Relaxed structures: P4/nmm LaOF(100) on P63/mmc WSe2(0001)

4 cells of LaOF(100) on 10 of WSe2(0001), with [001] along [1-100]; the film is strained by +1.6% and −1.4% in the plane and −0.1% along its normal. The learned potential PET-MAD placed the film on the substrate, for up to three pairs of terminations. DFT then relaxed up to 6 Å on each side of the interface, with the rest of the substrate held and the rest of the film rigid, and the same atoms of each slab alone.

The interface (36 F, 36 La, 36 O, 80 Se and 40 W atoms), relaxed in r2SCAN+rVV10:
228
Lattice="0 5.7146 0 -16.4966 0 0 0 0 56" pbc="T T F"
Se -14.841 0.946 6.794
Se -11.541 0.946 6.794
Se -8.242 0.946 6.794
Se -4.942 0.946 6.794
Se -1.643 0.946 6.794
Se -16.49 3.803 6.794
Se -13.191 3.803 6.794
Se -9.892 3.803 6.794
Se -6.592 3.803 6.794
Se -3.293 3.803 6.794
W -16.493 1.898 8.457
W -13.194 1.898 8.457
W -9.894 1.898 8.457
W -6.595 1.898 8.457
W -3.296 1.898 8.457
W -14.843 4.755 8.457
W -11.544 4.755 8.457
W -8.245 4.755 8.457
W -4.945 4.755 8.457
W -1.646 4.755 8.457
Se -14.843 0.945 10.118
Se -11.544 0.945 10.118
Se -8.245 0.945 10.118
Se -4.945 0.945 10.118
Se -1.646 0.945 10.118
Se -16.493 3.803 10.118
Se -13.193 3.803 10.118
Se -9.894 3.803 10.118
Se -6.595 3.803 10.118
Se -3.296 3.803 10.118
Se -13.197 1.905 13.434
Se -9.898 1.905 13.434
Se -6.599 1.905 13.434
Se -3.299 1.905 13.434
Se 0 1.905 13.434
Se -14.847 4.762 13.434
Se -11.548 4.762 13.434
Se -8.248 4.762 13.434
Se -4.949 4.762 13.434
Se -1.65 4.762 13.434
W -14.847 0.952 15.1
W -11.548 0.952 15.1
W -8.248 0.952 15.1
W -4.949 0.952 15.1
W -1.65 0.952 15.1
W -13.197 3.81 15.1
W -9.898 3.81 15.1
W -6.599 3.81 15.1
W -3.299 3.81 15.1
W 0 3.81 15.1
Se -13.197 1.905 16.766
Se -9.898 1.905 16.766
Se -6.599 1.905 16.766
Se -3.299 1.905 16.766
Se 0 1.905 16.766
Se -14.847 4.762 16.766
Se -11.548 4.762 16.766
Se -8.248 4.762 16.766
Se -4.949 4.762 16.766
Se -1.65 4.762 16.766
Se -14.847 0.952 19.976
Se -11.548 0.952 19.976
Se -8.248 0.952 19.976
Se -4.949 0.952 19.976
Se -1.65 0.952 19.976
Se -13.197 3.81 19.976
Se -9.898 3.81 19.976
Se -6.599 3.81 19.976
Se -3.299 3.81 19.976
Se 0 3.81 19.976
W -13.197 1.905 21.642
W -9.898 1.905 21.642
W -6.599 1.905 21.642
W -3.299 1.905 21.642
W 0 1.905 21.642
W -14.847 4.762 21.642
W -11.548 4.762 21.642
W -8.248 4.762 21.642
W -4.949 4.762 21.642
W -1.65 4.762 21.642
Se -14.847 0.952 23.308
Se -11.548 0.952 23.308
Se -8.248 0.952 23.308
Se -4.949 0.952 23.308
Se -1.65 0.952 23.308
Se -13.197 3.81 23.308
Se -9.898 3.81 23.308
Se -6.599 3.81 23.308
Se -3.299 3.81 23.308
Se 0 3.81 23.308
Se -8.258 4.718 26.545
Se -4.943 4.718 26.538
Se -16.488 1.869 26.593
Se -13.203 1.871 26.598
Se -9.912 1.864 26.575
Se -6.601 1.859 26.553
Se -3.286 1.862 26.566
Se -14.845 4.723 26.6
Se -11.559 4.723 26.584
Se -1.637 4.722 26.573
W -8.251 0.895 28.219
W -4.947 0.893 28.213
W -1.646 0.903 28.244
W -9.892 3.779 28.236
W -6.598 3.781 28.205
W -3.304 3.78 28.224
W -14.847 0.909 28.264
W -11.552 0.905 28.252
W -13.195 3.777 28.269
W -0.004 3.777 28.264
Se -13.191 1.868 29.925
Se -9.879 1.867 29.887
Se -6.595 1.87 29.855
Se -3.317 1.868 29.876
Se -0.011 1.867 29.918
Se -14.85 4.718 29.944
Se -11.53 4.717 29.932
Se -8.233 4.717 29.901
Se -4.958 4.717 29.896
Se -1.67 4.718 29.924
F -8.744 2.599 33.047
F -4.649 2.601 33.043
O -12.891 5.591 32.99
O -8.769 5.607 33.01
O -4.632 5.609 33.014
O -0.504 5.595 32.994
La -14.945 0.995 33.089
La -10.83 1.002 33.106
La -6.699 1.015 33.13
La -2.567 1.006 33.114
F -12.873 2.586 33.076
F -0.531 2.59 33.069
La -12.888 4.222 34.914
La -8.765 4.223 34.915
La -4.633 4.223 34.916
La -0.507 4.223 34.914
F -14.949 2.59 34.997
F -10.815 2.59 35.007
F -6.698 2.592 35.02
F -2.581 2.59 35.011
O -6.7 5.447 34.992
O -14.945 5.46 34.975
O -10.83 5.454 34.982
O -2.567 5.452 34.986
La -14.947 0.968 37.044
La -10.824 0.967 37.047
La -2.573 0.966 37.048
F -12.886 2.587 37.013
F -8.761 2.585 37.019
F -4.636 2.585 37.019
F -0.511 2.587 37.014
O -12.887 5.456 37.02
O -8.764 5.455 37.02
O -4.634 5.455 37.02
O -0.509 5.456 37.02
La -6.699 0.965 37.051
F -14.947 2.582 39.046
F -10.823 2.582 39.046
F -6.699 2.582 39.046
F -2.575 2.582 39.046
La -12.885 4.197 39.046
La -8.761 4.197 39.046
La -4.637 4.197 39.046
La -0.513 4.197 39.046
O -14.947 5.426 39.046
O -10.823 5.426 39.046
O -6.699 5.426 39.046
O -2.575 5.426 39.046
La -14.947 0.956 41.074
La -10.823 0.956 41.074
La -6.699 0.956 41.074
La -2.575 0.956 41.074
F -12.885 2.571 41.074
F -8.761 2.571 41.074
F -4.637 2.571 41.074
F -0.513 2.571 41.074
O -12.885 5.442 41.074
O -8.761 5.442 41.074
O -4.636 5.442 41.074
O -0.512 5.442 41.074
F -14.947 2.582 43.101
F -10.823 2.582 43.101
F -6.699 2.582 43.101
F -2.575 2.582 43.101
La -12.885 4.197 43.101
La -8.761 4.197 43.101
La -4.637 4.197 43.101
La -0.513 4.197 43.101
O -14.947 5.426 43.101
O -10.823 5.426 43.101
O -6.699 5.426 43.101
O -2.575 5.426 43.101
La -14.949 0.951 45.099
La -10.825 0.951 45.099
La -6.7 0.951 45.099
La -2.576 0.951 45.099
F -12.885 2.576 45.131
F -8.761 2.576 45.131
F -4.636 2.576 45.131
F -0.512 2.576 45.131
O -12.885 5.439 45.135
O -8.761 5.439 45.135
O -4.637 5.439 45.135
O -0.513 5.439 45.135
F -14.946 2.591 47.162
F -10.822 2.591 47.162
F -6.698 2.591 47.162
F -2.574 2.591 47.162
La -12.886 4.223 47.245
La -8.762 4.223 47.245
La -4.637 4.223 47.245
La -0.513 4.223 47.245
O -14.948 5.473 47.183
O -10.824 5.473 47.183
O -6.7 5.473 47.183
O -2.576 5.473 47.183
La -14.948 0.991 49.085
La -10.823 0.991 49.085
La -6.699 0.991 49.085
La -2.575 0.991 49.085
F -12.878 2.573 49.098
F -8.754 2.573 49.098
F -4.63 2.573 49.098
F -0.506 2.573 49.098
O -12.882 5.563 49.164
O -8.758 5.563 49.164
O -4.634 5.563 49.164
O -0.51 5.563 49.164

The strained slab of P4/nmm LaOF(100) alone (36 F, 36 La and 36 O atoms), relaxed in r2SCAN+rVV10:
108
Lattice="0 5.7146 0 -16.4966 0 0 0 0 30.24" pbc="T T F"
F -12.884 2.541 7.101
F -8.76 2.54 7.102
F -4.636 2.541 7.101
F -0.511 2.541 7.101
O -12.884 5.559 7.056
O -8.76 5.559 7.056
O -4.636 5.559 7.056
O -0.512 5.558 7.056
La -14.947 0.96 7.158
La -10.823 0.96 7.158
La -6.699 0.96 7.158
La -2.575 0.96 7.158
F -14.946 2.554 9.05
F -10.822 2.554 9.05
F -6.698 2.554 9.05
F -2.574 2.554 9.05
La -12.884 4.186 8.957
La -8.76 4.186 8.957
La -4.636 4.186 8.957
La -0.512 4.186 8.957
O -14.947 5.424 9.029
O -10.822 5.424 9.029
O -6.698 5.424 9.029
O -2.574 5.424 9.029
La -14.947 0.933 11.095
La -10.822 0.933 11.095
La -6.698 0.933 11.095
La -2.574 0.933 11.095
F -12.884 2.551 11.065
F -8.76 2.551 11.065
F -4.636 2.551 11.065
F -0.512 2.551 11.065
O -12.884 5.42 11.065
O -8.76 5.42 11.065
O -4.636 5.42 11.065
O -0.512 5.42 11.065
F -14.947 2.55 13.093
F -10.823 2.55 13.093
F -6.699 2.55 13.093
F -2.574 2.55 13.093
La -12.885 4.166 13.093
La -8.761 4.166 13.093
La -4.636 4.166 13.093
La -0.512 4.166 13.093
O -14.947 5.394 13.093
O -10.822 5.394 13.093
O -6.698 5.394 13.093
O -2.574 5.394 13.093
La -14.947 0.924 15.12
La -10.823 0.924 15.12
La -6.698 0.924 15.12
La -2.574 0.924 15.12
F -12.885 2.539 15.12
F -8.761 2.539 15.12
F -4.637 2.539 15.12
F -0.512 2.539 15.12
O -12.884 5.41 15.12
O -8.76 5.41 15.12
O -4.636 5.41 15.12
O -0.512 5.41 15.12
F -14.947 2.55 17.148
F -10.823 2.55 17.148
F -6.699 2.55 17.148
F -2.574 2.55 17.148
La -12.885 4.166 17.148
La -8.761 4.166 17.148
La -4.636 4.166 17.148
La -0.512 4.166 17.148
O -14.947 5.394 17.148
O -10.822 5.394 17.148
O -6.698 5.394 17.148
O -2.574 5.394 17.148
La -14.948 0.919 19.146
La -10.824 0.919 19.146
La -6.7 0.919 19.146
La -2.576 0.919 19.146
F -12.884 2.545 19.178
F -8.76 2.545 19.178
F -4.636 2.545 19.178
F -0.512 2.545 19.178
O -12.885 5.407 19.182
O -8.761 5.407 19.182
O -4.636 5.407 19.182
O -0.512 5.407 19.182
F -14.946 2.559 21.209
F -10.822 2.559 21.209
F -6.698 2.559 21.209
F -2.574 2.559 21.209
O -14.948 5.442 21.23
O -10.824 5.442 21.23
O -6.7 5.442 21.23
O -2.576 5.442 21.23
La -12.885 4.191 21.292
La -8.761 4.191 21.292
La -4.637 4.191 21.292
La -0.513 4.191 21.292
La -14.947 0.96 23.131
La -10.823 0.96 23.131
La -6.699 0.96 23.131
La -2.575 0.96 23.131
F -12.878 2.541 23.144
F -8.754 2.541 23.144
F -4.629 2.541 23.144
F -0.505 2.541 23.144
O -12.882 5.532 23.21
O -8.758 5.532 23.21
O -4.634 5.532 23.21
O -0.509 5.532 23.21
